Relaxed surfaces of ScTlS2 (P63/mmc)

Miller indices refer to the conventional cell with roughly a = 3.8 Å, c = 15.1 Å. A slab's termination, or an adsorbate's site, needn't be the most stable one. Unless it was free, the lattice is the bulk crystal's, which may come from another functional.

A (0001) slab (8 S, 4 Sc and 4 Tl atoms), relaxed in r2SCAN+rVV10:
16
Lattice="3.7613 0 0 0 6.5148 0 0 0 29.7849" pbc="T T F"
Tl 1.881 5.489 7.823
S 0 4.348 9.727
S 1.881 1.071 9.762
Sc 0 0.008 11.163
Sc 1.881 3.227 11.163
S 0 2.18 12.58
S 1.881 5.4 12.585
Tl 0 4.337 14.808
Tl 1.881 1.079 14.977
S 0 2.143 17.2
S 1.881 5.438 17.205
Sc 1.881 3.265 18.622
Sc 0 6.484 18.622
S 0 4.328 20.023
S 1.881 1.09 20.058
Tl 0 2.231 21.961

A (0001) slab (16 S, 8 Sc and 8 Tl atoms), relaxed in r2SCAN+rVV10 with the first 18 atoms held:
32
Lattice="3.7613 0 0 0 6.5148 0 0 0 44.6697" pbc="T T F"
Tl 1.881 1.086 14.892
Tl 0 4.343 14.892
S 0 2.172 17.195
S 1.881 5.429 17.195
Sc 0 0 18.614
Sc 1.881 3.257 18.614
S 1.881 1.086 20.032
S 0 4.343 20.032
Tl 0 2.172 22.335
Tl 1.881 5.429 22.335
S 1.881 1.086 24.638
S 0 4.343 24.638
Sc 0 0 26.056
Sc 1.881 3.257 26.056
S 0 2.172 27.475
S 1.881 5.429 27.475
Tl 1.881 1.086 29.777
Tl 0 4.343 29.777
Tl 1.881 5.497 7.831
S 0 4.35 9.733
S 1.881 1.078 9.77
Sc 0 0.009 11.171
Sc 1.881 3.235 11.168
S 0 2.185 12.586
S 1.881 5.406 12.592
S 0 2.148 32.077
S 1.881 5.442 32.084
Sc 1.881 3.266 33.499
Sc 0 6.493 33.502
S 1.881 1.093 34.937
S 0 4.335 34.9
Tl 0 2.24 36.839
